Relaxed structures from a DFT study of the gas-phase insertion WCl5 + SiH2 → W(SiH2Cl)Cl4

They can include metastable forms and fragments. Learned potentials proposed many of the starting structures.

A free molecule (5 Cl, 2 H, 1 Si and 1 W atoms, doublet), relaxed in ωB97X-D3(BJ):
9
pbc="F F F"
W 0.552 -0.489 0.714
Cl -0.236 -1.895 2.283
Cl 2.78 -0.267 0.898
Cl -0.226 1.29 1.94
Cl 0.349 -2.151 -0.858
Si -0.955 0.603 -0.937
H -1.479 -0.104 -2.123
H -1.791 1.771 -0.597
Cl 1.005 1.242 -1.321

The reactants' complex (5 Cl, 2 H, 1 Si and 1 W atoms, doublet), relaxed in ωB97X-D3(BJ):
9
pbc="F F F"
W 0.282 -0.367 0.716
Cl 1.71 1.369 0.317
Cl -0.119 0.01 2.875
Cl -1.649 1.08 0.215
Cl -1.116 -2.161 0.403
Cl 2.021 -1.771 0.477
Si -1.085 0.52 -1.892
H 0.095 -0.379 -1.136
H -0.139 1.699 -1.976
